Relaxed crystal structures

TlCuS (P4/nmm), relaxed in r2SCAN:
{"group": "P4/nmm", "origin": 2, "cell": {"a": 3.879, "c": 8.505}, "sites": [["Cu", "2a", 0.75, 0.25, 0], ["S", "2c", 0.25, 0.25, 0.1655], ["Tl", "2c", 0.25, 0.25, 0.667]]}

KCuCdS2 (I-4m2), relaxed in r2SCAN:
{"group": "I-4m2", "cell": {"a": 4.044, "c": 13.642}, "sites": [["K", "2a", 0, 0, 0], ["Cu", "2c", 0, 0.5, 0.25], ["Cd", "2d", 0, 0.5, 0.75], ["S", "4e", 0, 0, 0.3616]]}

KCuS (P4/nmm), relaxed in r2SCAN:
{"group": "P4/nmm", "origin": 2, "cell": {"a": 4.096, "c": 7.262}, "sites": [["Cu", "2a", 0.75, 0.25, 0], ["S", "2c", 0.25, 0.25, 0.183], ["K", "2c", 0.25, 0.25, 0.659]]}

CsCuMgS2 (I-4m2), relaxed in r2SCAN:
{"group": "I-4m2", "cell": {"a": 4.072, "c": 14.301}, "sites": [["Cs", "2a", 0, 0, 0], ["Cu", "2c", 0, 0.5, 0.25], ["Mg", "2d", 0, 0.5, 0.75], ["S", "4e", 0, 0, 0.3437]]}

CsCuCdS2 (Cm), relaxed in r2SCAN:
{"group": "Cm", "cell": {"a": 15.048, "b": 4.022, "c": 4.327, "beta": 103.18}, "sites": [["Cs", "2a", 0, 0, 0], ["Cu", "2a", 0.2248, 0, 0.6066], ["Cd", "2a", 0.7595, 0, 0.1839], ["S", "2a", 0.3555, 0, 0.4084], ["S", "2a", 0.6514, 0, 0.6439]]}

BaAgCuS2 (P3m1), relaxed in r2SCAN:
{"group": "P3m1", "cell": {"a": 4.261, "c": 7.118}, "sites": [["Ba", "1a", 0, 0, 0], ["S", "1b", "1/3", "2/3", 0.2654], ["Ag", "1b", "1/3", "2/3", 0.6244], ["Cu", "1c", "2/3", "1/3", 0.3829], ["S", "1c", "2/3", "1/3", 0.724]]}

Tl2AgCuS2 (Pccm), relaxed in r2SCAN:
{"group": "Pccm", "cell": {"a": 5.811, "b": 8.112, "c": 5.771}, "sites": [["Tl", "4q", 0.2422, 0.3371, 0], ["Ag", "2e", 0, 0, 0.25], ["Cu", "2f", 0.5, 0, 0.25], ["S", "4q", 0.286, 0.8164, 0]]}

Tl2AgCuS2 (P21/c), relaxed in r2SCAN:
{"group": "P2_1/c", "cell": {"a": 5.783, "b": 5.929, "c": 9.126, "beta": 93.89}, "sites": [["Cu", "2a", 0, 0, 0], ["Ag", "2b", 0.5, 0, 0], ["S", "4e", 0.2225, 0.2892, 0.0302], ["Tl", "4e", 0.7668, 0.3701, 0.1999]]}

Tl2AgCuS2 (P21/m), relaxed in r2SCAN:
{"group": "P2_1/m", "cell": {"a": 7.979, "b": 4.041, "c": 9.311, "beta": 71.57}, "sites": [["Cu", "2e", 0.0896, 0.25, -0.0519], ["Ag", "2e", 0.6409, 0.25, 0.4263], ["S", "2e", 0.7925, 0.25, 0.1332], ["S", "2e", 0.2911, 0.25, 0.4222], ["Tl", "2e", 0.9784, 0.25, 0.6825], ["Tl", "2e", 0.5251, 0.25, 0.8289]]}
